Relaxed structures from a DFT study of the gas-phase insertion GaF3 + SiCl2 → Ga(SiCl2F)F2

They can include metastable forms and fragments. Learned potentials proposed many of the starting structures.

A free molecule (2 Cl, 3 F, 1 Ga and 1 Si atoms, singlet), relaxed in ωB97X-D3(BJ):
7
pbc="F F F"
Ga -1.031 -0.152 -0.863
F -1.32 -1.71 -1.597
F -2.178 1.053 -1.392
F 0.673 1.692 1.246
Si 0.74 0.216 0.667
Cl 2.517 -0.018 -0.275
Cl 0.6 -1.081 2.214

The reactants' complex (2 Cl, 3 F, 1 Ga and 1 Si atoms, singlet), relaxed in ωB97X-D3(BJ):
7
pbc="F F F"
Ga 1.047 0.038 -0.413
F -0.83 -0.308 -0.903
F 1.251 1.76 -0.455
F 1.977 -1.011 -1.438
Cl 0.537 -0.819 1.554
Si -1.784 -0.793 0.514
Cl -2.198 1.132 1.141
